Relaxed structures: PbNbF6

In PbNbF6, every Pb atom was replaced by Sr or Cd. Each began in the structure of PbNbF6, and the atoms and the lattice relaxed within its symmetry.

PbNbF6 (Fm-3m), relaxed in PBEsol (Quantum ESPRESSO):
{"group": "Fm-3m", "cell": {"a": 8.836}, "sites": [["F", "24e", 0, 0, 0.2767], ["Nb", "4b", 0, 0, 0.5], ["Pb", "4a", 0, 0, 0]]}

PbNbF6 (Fm-3m), relaxed in LDA (GPAW):
{"group": "Fm-3m", "cell": {"a": 8.697}, "sites": [["F", "24e", 0, 0, 0.2764], ["Nb", "4b", 0, 0, 0.5], ["Pb", "4a", 0, 0, 0]]}

PbNbF6 (Fm-3m), relaxed in MS1 (VASP):
{"group": "Fm-3m", "cell": {"a": 8.891}, "sites": [["F", "24e", 0, 0, 0.2771], ["Nb", "4b", 0, 0, 0.5], ["Pb", "4a", 0, 0, 0]]}

SrNbF6 (Fm-3m), relaxed in PBEsol (Quantum ESPRESSO):
{"group": "Fm-3m", "cell": {"a": 8.743}, "sites": [["F", "24e", 0, 0, 0.2741], ["Nb", "4b", 0, 0, 0.5], ["Sr", "4a", 0, 0, 0]]}

SrNbF6 (Fm-3m), relaxed in LDA (GPAW):
{"group": "Fm-3m", "cell": {"a": 8.612}, "sites": [["F", "24e", 0, 0, 0.2739], ["Nb", "4b", 0, 0, 0.5], ["Sr", "4a", 0, 0, 0]]}

SrNbF6 (Fm-3m), relaxed in MS1 (VASP):
{"group": "Fm-3m", "cell": {"a": 8.822}, "sites": [["F", "24e", 0, 0, 0.2752], ["Nb", "4b", 0, 0, 0.5], ["Sr", "4a", 0, 0, 0]]}

CdNbF6 (Fm-3m), unstable to distortion according to a learned potential, relaxed in PBEsol (Quantum ESPRESSO):
{"group": "Fm-3m", "cell": {"a": 8.385}, "sites": [["Cd", "4a", 0, 0, 0], ["F", "24e", 0, 0, 0.2646], ["Nb", "4b", 0, 0, 0.5]]}

CdNbF6 (Fm-3m), unstable to distortion according to a learned potential, relaxed in LDA (GPAW):
{"group": "Fm-3m", "cell": {"a": 8.235}, "sites": [["Cd", "4a", 0, 0, 0], ["F", "24e", 0, 0, 0.2636], ["Nb", "4b", 0, 0, 0.5]]}

CdNbF6 (Fm-3m), unstable to distortion according to a learned potential, relaxed in MS1 (VASP):
{"group": "Fm-3m", "cell": {"a": 8.441}, "sites": [["Cd", "4a", 0, 0, 0], ["F", "24e", 0, 0, 0.2651], ["Nb", "4b", 0, 0, 0.5]]}

CdNbF6 (Fm-3m), held on the lattice of PbNbF6, relaxed in r2SCAN (VASP):
{"group": "Fm-3m", "cell": {"a": 8.868}, "sites": [["Cd", "4a", 0, 0, 0], ["F", "24e", 0, 0, 0.2827], ["Nb", "4b", 0, 0, 0.5]]}

CdNbF6 (Fm-3m), held on the lattice of PbNbF6, relaxed in PBEsol (Quantum ESPRESSO):
{"group": "Fm-3m", "cell": {"a": 8.836}, "sites": [["Cd", "4a", 0, 0, 0], ["F", "24e", 0, 0, 0.2843], ["Nb", "4b", 0, 0, 0.5]]}

CdNbF6 (Fm-3m), held on the lattice of PbNbF6, relaxed in LDA (GPAW):
{"group": "Fm-3m", "cell": {"a": 8.698}, "sites": [["Cd", "4a", 0, 0, 0], ["F", "24e", 0, 0, 0.2833], ["Nb", "4b", 0, 0, 0.5]]}

CdNbF6 (Fm-3m), held on the lattice of PbNbF6, relaxed in MS1 (VASP):
{"group": "Fm-3m", "cell": {"a": 8.891}, "sites": [["Cd", "4a", 0, 0, 0], ["F", "24e", 0, 0, 0.2844], ["Nb", "4b", 0, 0, 0.5]]}
